Relaxed structures from a DFT study of these cases:
- a 2-atom Mg cluster on bare TiN(111), ending in Ti
- a single Mg adatom on bare TiN(111), ending in Ti
- a 3-atom Mg cluster on bare TiN(111), ending in Ti
- a 4-atom Mg cluster on bare TiN(111), ending in Ti

They can include metastable forms and reference structures, such as a clean host or a free molecule. Learned potentials proposed many of the starting structures, and made any amorphous part.

A slab (MgN36O12Ti48, net moment 5.4 μB), relaxed in PBEsol with the first 48 atoms held:
97
Lattice="10.3475 0 0 -5.1737 8.9612 0 0 0 26.7" pbc="T T F"
O 1.725 0 2
O 6.898 0 2
O -0.862 1.494 2
O 4.311 1.494 2
O 1.725 2.987 2
O 6.898 2.987 2
O -0.862 4.481 2
O 4.311 4.481 2
O -3.449 5.974 2
O 1.725 5.974 2
O -0.862 7.468 2
O 4.311 7.468 2
Ti 3.449 0 2.95
Ti 8.623 0 2.95
Ti 0.862 1.494 2.95
Ti 6.036 1.494 2.95
Ti -1.725 2.987 2.95
Ti 3.449 2.987 2.95
Ti 0.862 4.481 2.95
Ti 6.036 4.481 2.95
Ti -1.725 5.974 2.95
Ti 3.449 5.974 2.95
Ti -4.312 7.468 2.95
Ti 0.862 7.468 2.95
N 0 0 4.17
N 5.174 0 4.17
N 2.587 1.494 4.17
N 7.761 1.494 4.17
N 0 2.987 4.17
N 5.174 2.987 4.17
N -2.587 4.481 4.17
N 2.587 4.481 4.17
N 0 5.974 4.17
N 5.174 5.974 4.17
N -2.587 7.468 4.17
N 2.587 7.468 4.17
Ti 1.725 0 5.389
Ti 6.898 0 5.389
Ti -0.862 1.494 5.389
Ti 4.311 1.494 5.389
Ti 1.725 2.987 5.389
Ti 6.898 2.987 5.389
Ti -0.862 4.481 5.389
Ti 4.311 4.481 5.389
Ti -3.449 5.974 5.389
Ti 1.725 5.974 5.389
Ti -0.862 7.468 5.389
Ti 4.311 7.468 5.389
N 3.444 0.001 6.615
N 8.626 0.006 6.608
N 0.866 1.498 6.614
N 6.036 1.494 6.613
N -1.723 2.992 6.614
N 3.451 2.982 6.614
N 0.862 4.481 6.613
N 6.039 4.477 6.614
N -1.73 5.973 6.614
N 3.452 5.969 6.608
N -4.311 7.468 6.613
N 0.856 7.468 6.608
Ti 0.004 0.005 7.837
Ti 5.167 0 7.838
Ti 2.586 1.493 7.849
Ti 7.763 1.499 7.837
Ti 0.001 2.989 7.847
Ti 5.175 2.984 7.847
Ti -2.587 4.48 7.849
Ti 2.59 4.474 7.837
Ti -0.007 5.974 7.838
Ti 5.177 5.968 7.837
Ti -2.59 7.467 7.848
Ti 2.586 7.467 7.816
N 6.896 0.003 9.043
N 1.723 5.972 9.043
N 4.314 7.468 9.042
N -0.857 1.504 9.059
N 4.312 1.494 9.074
N 1.723 2.988 9.074
N 6.897 2.987 9.074
N -0.861 4.48 9.074
N 4.317 4.471 9.059
N -3.449 5.976 9.074
N -0.873 7.468 9.06
N -3.449 8.96 9.074
Ti 8.624 0.002 10.111
Ti 3.45 5.973 10.112
Ti 0.862 7.468 10.114
Ti 0.86 1.496 10.157
Ti 6.047 1.476 10.161
Ti -1.722 2.986 10.157
Ti 3.452 2.99 10.158
Ti 0.873 4.5 10.161
Ti 6.033 4.48 10.158
Ti -1.724 5.978 10.158
Ti 6.014 7.469 10.162
Ti -1.724 8.959 10.158
Mg 2.599 7.47 12.399

A slab (MgN36O12Ti48, net moment 5.3 μB), relaxed in PBEsol with the first 48 atoms held:
97
Lattice="10.3475 0 0 -5.1737 8.9612 0 0 0 26.7" pbc="T T F"
O 1.725 0 2
O 6.898 0 2
O -0.862 1.494 2
O 4.311 1.494 2
O 1.725 2.987 2
O 6.898 2.987 2
O -0.862 4.481 2
O 4.311 4.481 2
O -3.449 5.974 2
O 1.725 5.974 2
O -0.862 7.468 2
O 4.311 7.468 2
Ti 3.449 0 2.95
Ti 8.623 0 2.95
Ti 0.862 1.494 2.95
Ti 6.036 1.494 2.95
Ti -1.725 2.987 2.95
Ti 3.449 2.987 2.95
Ti 0.862 4.481 2.95
Ti 6.036 4.481 2.95
Ti -1.725 5.974 2.95
Ti 3.449 5.974 2.95
Ti -4.312 7.468 2.95
Ti 0.862 7.468 2.95
N 0 0 4.17
N 5.174 0 4.17
N 2.587 1.494 4.17
N 7.761 1.494 4.17
N 0 2.987 4.17
N 5.174 2.987 4.17
N -2.587 4.481 4.17
N 2.587 4.481 4.17
N 0 5.974 4.17
N 5.174 5.974 4.17
N -2.587 7.468 4.17
N 2.587 7.468 4.17
Ti 1.725 0 5.389
Ti 6.898 0 5.389
Ti -0.862 1.494 5.389
Ti 4.311 1.494 5.389
Ti 1.725 2.987 5.389
Ti 6.898 2.987 5.389
Ti -0.862 4.481 5.389
Ti 4.311 4.481 5.389
Ti -3.449 5.974 5.389
Ti 1.725 5.974 5.389
Ti -0.862 7.468 5.389
Ti 4.311 7.468 5.389
N 0.855 1.494 6.612
N 6.039 1.494 6.607
N -1.724 2.99 6.614
N 3.448 2.99 6.607
N 0.86 4.48 6.614
N 6.04 4.487 6.612
N -1.723 5.973 6.614
N 3.451 5.976 6.614
N 0.866 7.462 6.612
N 6.034 7.468 6.614
N -1.726 8.959 6.607
N 3.45 8.959 6.614
Ti 0 0.002 7.849
Ti 2.579 1.493 7.827
Ti 7.765 1.494 7.838
Ti -0.001 2.985 7.849
Ti 5.178 2.994 7.827
Ti -2.589 4.482 7.848
Ti 2.584 4.484 7.838
Ti 0.002 5.975 7.848
Ti 5.176 5.974 7.848
Ti -2.589 7.464 7.838
Ti 2.585 7.466 7.848
Ti 0.004 8.954 7.828
N 4.311 1.494 9.026
N -0.856 1.494 9.071
N 1.714 2.989 9.062
N 6.905 2.995 9.062
N -0.862 4.481 9.072
N 4.315 4.491 9.062
N 1.722 5.979 9.072
N 6.895 5.969 9.071
N -0.859 7.458 9.062
N 4.312 7.468 9.072
N -3.459 8.959 9.062
N 1.731 8.953 9.062
Ti 3.452 0.004 10.108
Ti 6.032 1.494 10.106
Ti 3.451 2.984 10.106
Ti 8.624 0.006 10.158
Ti 0.877 1.494 10.161
Ti 8.624 2.982 10.158
Ti 0.866 4.485 10.158
Ti 6.029 4.468 10.161
Ti -1.73 5.976 10.158
Ti 3.444 5.973 10.158
Ti -4.307 7.464 10.158
Ti 0.855 7.481 10.161
Mg 4.315 1.504 12.408

A slab (MgN36O12Ti48, net moment 7 μB), relaxed in r2SCAN+rVV10 with the first 48 atoms held:
97
Lattice="10.3475 0 0 -5.1737 8.9612 0 0 0 26.7" pbc="T T F"
O 1.725 0 2
O 6.898 0 2
O -0.862 1.494 2
O 4.311 1.494 2
O 1.725 2.987 2
O 6.898 2.987 2
O -0.862 4.481 2
O 4.311 4.481 2
O -3.449 5.974 2
O 1.725 5.974 2
O -0.862 7.468 2
O 4.311 7.468 2
Ti 3.449 0 2.95
Ti 8.623 0 2.95
Ti 0.862 1.494 2.95
Ti 6.036 1.494 2.95
Ti -1.725 2.987 2.95
Ti 3.449 2.987 2.95
Ti 0.862 4.481 2.95
Ti 6.036 4.481 2.95
Ti -1.725 5.974 2.95
Ti 3.449 5.974 2.95
Ti -4.312 7.468 2.95
Ti 0.862 7.468 2.95
N 0 0 4.17
N 5.174 0 4.17
N 2.587 1.494 4.17
N 7.761 1.494 4.17
N 0 2.987 4.17
N 5.174 2.987 4.17
N -2.587 4.481 4.17
N 2.587 4.481 4.17
N 0 5.974 4.17
N 5.174 5.974 4.17
N -2.587 7.468 4.17
N 2.587 7.468 4.17
Ti 1.725 0 5.389
Ti 6.898 0 5.389
Ti -0.862 1.494 5.389
Ti 4.311 1.494 5.389
Ti 1.725 2.987 5.389
Ti 6.898 2.987 5.389
Ti -0.862 4.481 5.389
Ti 4.311 4.481 5.389
Ti -3.449 5.974 5.389
Ti 1.725 5.974 5.389
Ti -0.862 7.468 5.389
Ti 4.311 7.468 5.389
N 3.445 0.001 6.631
N 8.625 0.005 6.623
N 0.865 1.497 6.631
N 6.036 1.494 6.629
N -1.723 2.991 6.631
N 3.45 2.983 6.631
N 0.862 4.48 6.629
N 6.039 4.478 6.631
N -1.729 5.973 6.631
N 3.452 5.97 6.623
N -4.311 7.468 6.628
N 0.857 7.468 6.623
Ti 2.587 7.468 7.84
Ti 0.003 0.003 7.864
Ti 5.17 0.001 7.864
Ti 2.587 1.494 7.878
Ti 7.762 1.498 7.864
Ti -0.001 2.986 7.874
Ti 5.173 2.988 7.874
Ti -2.587 4.481 7.878
Ti 2.588 4.476 7.864
Ti -0.004 5.973 7.864
Ti 5.177 5.971 7.864
Ti -2.586 7.468 7.874
N 6.898 0.001 9.069
N -0.858 1.501 9.078
N 4.312 1.496 9.096
N 1.722 2.986 9.096
N 6.896 2.988 9.096
N -0.862 4.478 9.096
N 4.316 4.473 9.078
N -3.447 5.976 9.096
N 1.724 5.973 9.069
N -0.871 7.468 9.078
N 4.313 7.468 9.068
N -3.447 8.959 9.096
Ti 8.625 0.004 10.168
Ti 0.854 1.491 10.222
Ti 6.047 1.475 10.223
Ti 3.45 2.996 10.222
Ti 8.624 2.979 10.222
Ti 0.873 4.5 10.223
Ti 6.028 4.484 10.222
Ti -1.718 5.98 10.222
Ti 3.452 5.971 10.168
Ti 0.859 7.468 10.169
Ti 6.013 7.468 10.224
Ti -1.718 8.956 10.222
Mg 2.598 7.469 12.462

A slab (MgN36O12Ti48, net moment 6.2 μB), relaxed in RPBE with the first 48 atoms held:
97
Lattice="10.3475 0 0 -5.1737 8.9612 0 0 0 26.7" pbc="T T F"
O 1.725 0 2
O 6.898 0 2
O -0.862 1.494 2
O 4.311 1.494 2
O 1.725 2.987 2
O 6.898 2.987 2
O -0.862 4.481 2
O 4.311 4.481 2
O -3.449 5.974 2
O 1.725 5.974 2
O -0.862 7.468 2
O 4.311 7.468 2
Ti 3.449 0 2.95
Ti 8.623 0 2.95
Ti 0.862 1.494 2.95
Ti 6.036 1.494 2.95
Ti -1.725 2.987 2.95
Ti 3.449 2.987 2.95
Ti 0.862 4.481 2.95
Ti 6.036 4.481 2.95
Ti -1.725 5.974 2.95
Ti 3.449 5.974 2.95
Ti -4.312 7.468 2.95
Ti 0.862 7.468 2.95
N 0 0 4.17
N 5.174 0 4.17
N 2.587 1.494 4.17
N 7.761 1.494 4.17
N 0 2.987 4.17
N 5.174 2.987 4.17
N -2.587 4.481 4.17
N 2.587 4.481 4.17
N 0 5.974 4.17
N 5.174 5.974 4.17
N -2.587 7.468 4.17
N 2.587 7.468 4.17
Ti 1.725 0 5.389
Ti 6.898 0 5.389
Ti -0.862 1.494 5.389
Ti 4.311 1.494 5.389
Ti 1.725 2.987 5.389
Ti 6.898 2.987 5.389
Ti -0.862 4.481 5.389
Ti 4.311 4.481 5.389
Ti -3.449 5.974 5.389
Ti 1.725 5.974 5.389
Ti -0.862 7.468 5.389
Ti 4.311 7.468 5.389
N 3.445 0.001 6.664
N 8.626 0.005 6.656
N 0.865 1.497 6.664
N 6.036 1.494 6.661
N -1.723 2.992 6.664
N 3.451 2.983 6.664
N 0.862 4.481 6.661
N 6.039 4.477 6.664
N -1.729 5.974 6.664
N 3.452 5.97 6.656
N -4.311 7.468 6.661
N 0.857 7.468 6.656
Ti 0.003 0.004 7.917
Ti 5.169 0 7.917
Ti 2.587 1.494 7.932
Ti 7.762 1.498 7.917
Ti 0.001 2.988 7.928
Ti 5.174 2.986 7.928
Ti -2.587 4.481 7.932
Ti 2.589 4.476 7.917
Ti -0.005 5.974 7.917
Ti 5.177 5.97 7.917
Ti -2.588 7.468 7.929
Ti 2.587 7.468 7.895
N 6.897 0.002 9.147
N 1.723 5.972 9.147
N 4.314 7.468 9.146
N -0.857 1.503 9.158
N 4.313 1.494 9.176
N 1.723 2.988 9.176
N 6.897 2.987 9.176
N -0.861 4.48 9.176
N 4.317 4.471 9.158
N -3.449 5.976 9.176
N -0.872 7.468 9.159
N -3.449 8.96 9.176
Ti 8.626 0.005 10.263
Ti 0.858 1.494 10.312
Ti 6.047 1.475 10.318
Ti -1.722 2.984 10.312
Ti 3.451 2.991 10.312
Ti 0.874 4.5 10.318
Ti 6.032 4.481 10.312
Ti -1.723 5.978 10.312
Ti 3.452 5.97 10.263
Ti 0.857 7.468 10.265
Ti 6.013 7.468 10.318
Ti -1.723 8.957 10.312
Mg 2.601 7.468 12.598

A slab (Mg2N36O12Ti48, net moment 2.9 μB), relaxed in PBEsol with the first 48 atoms held:
98
Lattice="10.3475 0 0 -5.1737 8.9612 0 0 0 26.7" pbc="T T F"
O 1.725 0 2
O 6.898 0 2
O -0.862 1.494 2
O 4.311 1.494 2
O 1.725 2.987 2
O 6.898 2.987 2
O -0.862 4.481 2
O 4.311 4.481 2
O -3.449 5.974 2
O 1.725 5.974 2
O -0.862 7.468 2
O 4.311 7.468 2
Ti 3.449 0 2.95
Ti 8.623 0 2.95
Ti 0.862 1.494 2.95
Ti 6.036 1.494 2.95
Ti -1.725 2.987 2.95
Ti 3.449 2.987 2.95
Ti 0.862 4.481 2.95
Ti 6.036 4.481 2.95
Ti -1.725 5.974 2.95
Ti 3.449 5.974 2.95
Ti -4.312 7.468 2.95
Ti 0.862 7.468 2.95
N 0 0 4.17
N 5.174 0 4.17
N 2.587 1.494 4.17
N 7.761 1.494 4.17
N 0 2.987 4.17
N 5.174 2.987 4.17
N -2.587 4.481 4.17
N 2.587 4.481 4.17
N 0 5.974 4.17
N 5.174 5.974 4.17
N -2.587 7.468 4.17
N 2.587 7.468 4.17
Ti 1.725 0 5.389
Ti 6.898 0 5.389
Ti -0.862 1.494 5.389
Ti 4.311 1.494 5.389
Ti 1.725 2.987 5.389
Ti 6.898 2.987 5.389
Ti -0.862 4.481 5.389
Ti 4.311 4.481 5.389
Ti -3.449 5.974 5.389
Ti 1.725 5.974 5.389
Ti -0.862 7.468 5.389
Ti 4.311 7.468 5.389
N 3.457 0.001 6.613
N 8.624 0 6.614
N 0.866 1.491 6.607
N 6.036 1.495 6.614
N 3.446 2.991 6.612
N 8.622 2.985 6.606
N 0.862 4.487 6.608
N 6.032 4.483 6.607
N -1.719 5.977 6.608
N 3.446 5.981 6.613
N -4.307 7.467 6.612
N 0.866 7.474 6.617
Ti 2.596 1.49 7.834
Ti 7.761 1.494 7.845
Ti -0.005 2.99 7.823
Ti 5.161 2.986 7.836
Ti -2.581 4.477 7.822
Ti 2.587 4.487 7.841
Ti 0.005 5.983 7.838
Ti 5.166 5.98 7.834
Ti -2.582 7.471 7.841
Ti 5.178 8.95 7.836
Ti 5.177 0.005 7.853
Ti 2.589 7.473 7.853
N -0.863 1.495 9.042
N 1.727 2.996 9.043
N 6.9 2.987 9.042
N -0.86 4.485 9.048
N -3.443 5.981 9.043
N 6.903 0.009 9.082
N 4.316 1.499 9.08
N 4.29 4.483 9.062
N 1.728 5.982 9.068
N -0.857 7.474 9.068
N 4.314 7.474 9.08
N -3.436 8.944 9.062
Ti 0.868 1.49 10.086
Ti 0.853 4.479 10.139
Ti 6.03 4.484 10.087
Ti -1.722 5.965 10.139
Ti 3.455 0.004 10.156
Ti 8.644 0.027 10.166
Ti 6.049 1.525 10.166
Ti -1.721 2.993 10.16
Ti 3.424 2.994 10.164
Ti 3.449 5.981 10.156
Ti -4.293 7.449 10.164
Ti 0.868 7.477 10.157
Mg 0.035 2.763 12.433
Mg 7.552 4.405 12.432

A slab (Mg2N36O12Ti48, net moment 4.1 μB), relaxed in PBEsol with the first 48 atoms held:
98
Lattice="10.3475 0 0 -5.1737 8.9612 0 0 0 26.7" pbc="T T F"
O 1.725 0 2
O 6.898 0 2
O -0.862 1.494 2
O 4.311 1.494 2
O 1.725 2.987 2
O 6.898 2.987 2
O -0.862 4.481 2
O 4.311 4.481 2
O -3.449 5.974 2
O 1.725 5.974 2
O -0.862 7.468 2
O 4.311 7.468 2
Ti 3.449 0 2.95
Ti 8.623 0 2.95
Ti 0.862 1.494 2.95
Ti 6.036 1.494 2.95
Ti -1.725 2.987 2.95
Ti 3.449 2.987 2.95
Ti 0.862 4.481 2.95
Ti 6.036 4.481 2.95
Ti -1.725 5.974 2.95
Ti 3.449 5.974 2.95
Ti -4.312 7.468 2.95
Ti 0.862 7.468 2.95
N 0 0 4.17
N 5.174 0 4.17
N 2.587 1.494 4.17
N 7.761 1.494 4.17
N 0 2.987 4.17
N 5.174 2.987 4.17
N -2.587 4.481 4.17
N 2.587 4.481 4.17
N 0 5.974 4.17
N 5.174 5.974 4.17
N -2.587 7.468 4.17
N 2.587 7.468 4.17
Ti 1.725 0 5.389
Ti 6.898 0 5.389
Ti -0.862 1.494 5.389
Ti 4.311 1.494 5.389
Ti 1.725 2.987 5.389
Ti 6.898 2.987 5.389
Ti -0.862 4.481 5.389
Ti 4.311 4.481 5.389
Ti -3.449 5.974 5.389
Ti 1.725 5.974 5.389
Ti -0.862 7.468 5.389
Ti 4.311 7.468 5.389
N 8.622 0.004 6.609
N 0.865 1.499 6.61
N 6.035 1.49 6.615
N 3.453 2.984 6.608
N 8.618 2.988 6.614
N 0.857 4.482 6.608
N 6.037 4.478 6.612
N -1.727 5.971 6.616
N 3.45 5.977 6.607
N -4.308 7.468 6.609
N 0.859 7.467 6.612
N -1.722 8.958 6.614
Ti 0.008 0.014 7.827
Ti 2.587 1.488 7.839
Ti 7.757 1.494 7.842
Ti -0.005 2.984 7.84
Ti 5.178 2.98 7.842
Ti 2.589 4.485 7.824
Ti -0.008 5.974 7.842
Ti 5.173 5.97 7.836
Ti -2.585 7.465 7.842
Ti 2.584 7.465 7.836
Ti 7.754 4.48 7.853
Ti 0.003 8.955 7.853
N 1.722 2.982 9.046
N 4.315 7.474 9.019
N 1.729 0.009 9.07
N -0.857 1.502 9.07
N 4.316 1.48 9.066
N 6.894 2.994 9.079
N -0.876 4.478 9.066
N 4.313 4.478 9.052
N 1.721 5.974 9.053
N 6.899 5.966 9.074
N -0.854 7.467 9.079
N 1.717 8.957 9.074
Ti 3.446 2.986 10.113
Ti 0.864 4.478 10.116
Ti 3.455 5.983 10.148
Ti 6.024 7.476 10.112
Ti 3.462 8.956 10.111
Ti 0.867 1.502 10.174
Ti 6.037 1.495 10.162
Ti 8.618 2.987 10.159
Ti 6.008 4.492 10.176
Ti -1.724 5.976 10.162
Ti 0.886 7.449 10.177
Ti -1.723 8.957 10.159
Mg 2.634 4.544 12.429
Mg 4.262 7.401 12.444

A slab (Mg2N36O12Ti48, net moment 4.1 μB), relaxed in PBEsol with the first 48 atoms held:
98
Lattice="10.3475 0 0 -5.1737 8.9612 0 0 0 26.7" pbc="T T F"
O 1.725 0 2
O 6.898 0 2
O -0.862 1.494 2
O 4.311 1.494 2
O 1.725 2.987 2
O 6.898 2.987 2
O -0.862 4.481 2
O 4.311 4.481 2
O -3.449 5.974 2
O 1.725 5.974 2
O -0.862 7.468 2
O 4.311 7.468 2
Ti 3.449 0 2.95
Ti 8.623 0 2.95
Ti 0.862 1.494 2.95
Ti 6.036 1.494 2.95
Ti -1.725 2.987 2.95
Ti 3.449 2.987 2.95
Ti 0.862 4.481 2.95
Ti 6.036 4.481 2.95
Ti -1.725 5.974 2.95
Ti 3.449 5.974 2.95
Ti -4.312 7.468 2.95
Ti 0.862 7.468 2.95
N 0 0 4.17
N 5.174 0 4.17
N 2.587 1.494 4.17
N 7.761 1.494 4.17
N 0 2.987 4.17
N 5.174 2.987 4.17
N -2.587 4.481 4.17
N 2.587 4.481 4.17
N 0 5.974 4.17
N 5.174 5.974 4.17
N -2.587 7.468 4.17
N 2.587 7.468 4.17
Ti 1.725 0 5.389
Ti 6.898 0 5.389
Ti -0.862 1.494 5.389
Ti 4.311 1.494 5.389
Ti 1.725 2.987 5.389
Ti 6.898 2.987 5.389
Ti -0.862 4.481 5.389
Ti 4.311 4.481 5.389
Ti -3.449 5.974 5.389
Ti 1.725 5.974 5.389
Ti -0.862 7.468 5.389
Ti 4.311 7.468 5.389
N 3.448 0.001 6.614
N 8.625 0.005 6.607
N 0.869 1.494 6.613
N 6.036 1.495 6.614
N -1.721 2.991 6.612
N 3.452 2.983 6.618
N 0.867 4.479 6.608
N 6.032 4.476 6.613
N -1.729 5.974 6.608
N 3.448 5.97 6.609
N 0.859 7.473 6.608
N 6.032 7.467 6.612
Ti 0.008 0.006 7.834
Ti 5.175 -0.001 7.847
Ti 7.766 1.506 7.834
Ti 0.005 2.986 7.842
Ti 2.592 4.473 7.84
Ti 7.752 4.477 7.835
Ti 0.006 5.979 7.825
Ti 5.173 5.969 7.842
Ti -2.6 7.47 7.835
Ti 2.58 7.465 7.825
Ti 2.59 1.49 7.854
Ti 5.175 2.983 7.854
N 6.896 0.002 9.041
N -0.858 4.478 9.045
N -0.862 7.471 9.041
N 4.312 7.462 9.044
N -0.851 1.514 9.063
N 4.315 1.488 9.087
N 1.727 2.983 9.071
N 6.898 2.985 9.082
N 4.314 4.476 9.07
N 1.725 5.973 9.052
N 6.876 5.975 9.063
N -3.447 8.96 9.082
Ti 8.623 0.008 10.086
Ti 0.862 4.497 10.145
Ti -1.731 5.978 10.087
Ti 3.436 5.983 10.144
Ti 0.864 1.496 10.159
Ti 6.054 1.472 10.17
Ti -1.711 3.009 10.165
Ti 3.451 2.985 10.163
Ti 6.033 4.481 10.159
Ti 0.863 7.469 10.166
Ti 6.01 7.467 10.165
Ti -1.714 8.935 10.17
Mg -0.218 6.096 12.438
Mg 2.607 7.719 12.437

A slab (Mg2N36O12Ti48, net moment 4.1 μB), relaxed in PBEsol with the first 48 atoms held:
98
Lattice="10.3475 0 0 -5.1737 8.9612 0 0 0 26.7" pbc="T T F"
O 1.725 0 2
O 6.898 0 2
O -0.862 1.494 2
O 4.311 1.494 2
O 1.725 2.987 2
O 6.898 2.987 2
O -0.862 4.481 2
O 4.311 4.481 2
O -3.449 5.974 2
O 1.725 5.974 2
O -0.862 7.468 2
O 4.311 7.468 2
Ti 3.449 0 2.95
Ti 8.623 0 2.95
Ti 0.862 1.494 2.95
Ti 6.036 1.494 2.95
Ti -1.725 2.987 2.95
Ti 3.449 2.987 2.95
Ti 0.862 4.481 2.95
Ti 6.036 4.481 2.95
Ti -1.725 5.974 2.95
Ti 3.449 5.974 2.95
Ti -4.312 7.468 2.95
Ti 0.862 7.468 2.95
N 0 0 4.17
N 5.174 0 4.17
N 2.587 1.494 4.17
N 7.761 1.494 4.17
N 0 2.987 4.17
N 5.174 2.987 4.17
N -2.587 4.481 4.17
N 2.587 4.481 4.17
N 0 5.974 4.17
N 5.174 5.974 4.17
N -2.587 7.468 4.17
N 2.587 7.468 4.17
Ti 1.725 0 5.389
Ti 6.898 0 5.389
Ti -0.862 1.494 5.389
Ti 4.311 1.494 5.389
Ti 1.725 2.987 5.389
Ti 6.898 2.987 5.389
Ti -0.862 4.481 5.389
Ti 4.311 4.481 5.389
Ti -3.449 5.974 5.389
Ti 1.725 5.974 5.389
Ti -0.862 7.468 5.389
Ti 4.311 7.468 5.389
N 3.443 0 6.617
N 8.629 0 6.608
N 0.864 1.494 6.615
N 6.033 1.491 6.608
N -1.722 2.992 6.608
N 3.446 2.982 6.613
N 0.864 4.485 6.612
N 6.038 4.477 6.612
N -1.727 5.979 6.613
N 3.452 5.97 6.608
N -4.311 7.467 6.615
N 0.859 7.47 6.608
Ti -0.001 0 7.847
Ti 5.164 0 7.837
Ti 7.763 1.486 7.825
Ti 0.008 2.998 7.837
Ti 5.169 2.984 7.841
Ti -2.585 4.489 7.836
Ti 2.589 4.472 7.837
Ti -0.005 5.977 7.84
Ti 5.181 5.964 7.837
Ti 2.589 7.475 7.825
Ti 2.583 1.493 7.854
Ti -2.591 7.468 7.854
N 6.898 0 9.048
N -0.86 1.492 9.044
N 6.894 2.985 9.044
N 1.72 5.976 9.044
N 4.314 7.47 9.045
N 1.718 0 9.085
N 4.306 1.494 9.069
N 1.723 2.987 9.082
N -0.851 4.498 9.065
N 4.323 4.463 9.064
N 6.896 5.975 9.082
N -0.869 7.468 9.069
Ti 6.048 1.485 10.139
Ti -1.719 2.989 10.093
Ti 3.455 5.972 10.093
Ti 0.874 7.477 10.137
Ti 3.446 0 10.162
Ti 8.621 0.001 10.168
Ti 0.836 1.498 10.17
Ti 3.452 2.985 10.159
Ti 0.873 4.505 10.165
Ti 6.047 4.457 10.165
Ti -1.722 5.976 10.16
Ti 6.01 7.463 10.17
Mg 7.903 1.622 12.441
Mg 2.715 7.343 12.438

A slab (Mg2N36O12Ti48, net moment 6.2 μB), relaxed in r2SCAN+rVV10 with the first 48 atoms held:
98
Lattice="10.3475 0 0 -5.1737 8.9612 0 0 0 26.7" pbc="T T F"
O 1.725 0 2
O 6.898 0 2
O -0.862 1.494 2
O 4.311 1.494 2
O 1.725 2.987 2
O 6.898 2.987 2
O -0.862 4.481 2
O 4.311 4.481 2
O -3.449 5.974 2
O 1.725 5.974 2
O -0.862 7.468 2
O 4.311 7.468 2
Ti 3.449 0 2.95
Ti 8.623 0 2.95
Ti 0.862 1.494 2.95
Ti 6.036 1.494 2.95
Ti -1.725 2.987 2.95
Ti 3.449 2.987 2.95
Ti 0.862 4.481 2.95
Ti 6.036 4.481 2.95
Ti -1.725 5.974 2.95
Ti 3.449 5.974 2.95
Ti -4.312 7.468 2.95
Ti 0.862 7.468 2.95
N 0 0 4.17
N 5.174 0 4.17
N 2.587 1.494 4.17
N 7.761 1.494 4.17
N 0 2.987 4.17
N 5.174 2.987 4.17
N -2.587 4.481 4.17
N 2.587 4.481 4.17
N 0 5.974 4.17
N 5.174 5.974 4.17
N -2.587 7.468 4.17
N 2.587 7.468 4.17
Ti 1.725 0 5.389
Ti 6.898 0 5.389
Ti -0.862 1.494 5.389
Ti 4.311 1.494 5.389
Ti 1.725 2.987 5.389
Ti 6.898 2.987 5.389
Ti -0.862 4.481 5.389
Ti 4.311 4.481 5.389
Ti -3.449 5.974 5.389
Ti 1.725 5.974 5.389
Ti -0.862 7.468 5.389
Ti 4.311 7.468 5.389
N 8.621 0.003 6.624
N 0.865 1.497 6.626
N 6.035 1.491 6.631
N 3.452 2.984 6.624
N 8.62 2.988 6.63
N 0.858 4.482 6.624
N 6.037 4.478 6.628
N -1.727 5.972 6.631
N 3.45 5.976 6.622
N -4.308 7.468 6.624
N 0.859 7.467 6.628
N -1.723 8.959 6.63
Ti 2.589 4.485 7.85
Ti 0.007 0.012 7.851
Ti 5.176 0 7.881
Ti 2.585 1.489 7.867
Ti 7.756 1.496 7.868
Ti -0.003 2.983 7.867
Ti 5.178 2.981 7.868
Ti -2.589 4.483 7.881
Ti -0.008 5.975 7.868
Ti 5.171 5.97 7.862
Ti -2.583 7.465 7.868
Ti 2.585 7.463 7.862
N 4.315 7.473 9.043
N 1.726 0.006 9.088
N -0.858 1.498 9.087
N 4.316 1.483 9.088
N 1.721 2.981 9.072
N 6.896 2.996 9.099
N -0.873 4.479 9.088
N 4.312 4.477 9.072
N 1.721 5.973 9.072
N 6.899 5.967 9.091
N -0.853 7.47 9.099
N 1.718 8.959 9.091
Ti 0.865 1.499 10.239
Ti 6.041 1.497 10.228
Ti 3.445 2.988 10.17
Ti 8.625 2.981 10.224
Ti 0.866 4.478 10.171
Ti 6.006 4.493 10.234
Ti -1.724 5.98 10.229
Ti 3.454 5.983 10.207
Ti 0.888 7.449 10.234
Ti 6.021 7.473 10.168
Ti -1.731 8.96 10.225
Ti 3.461 8.952 10.166
Mg 2.638 4.555 12.521
Mg 4.248 7.379 12.533
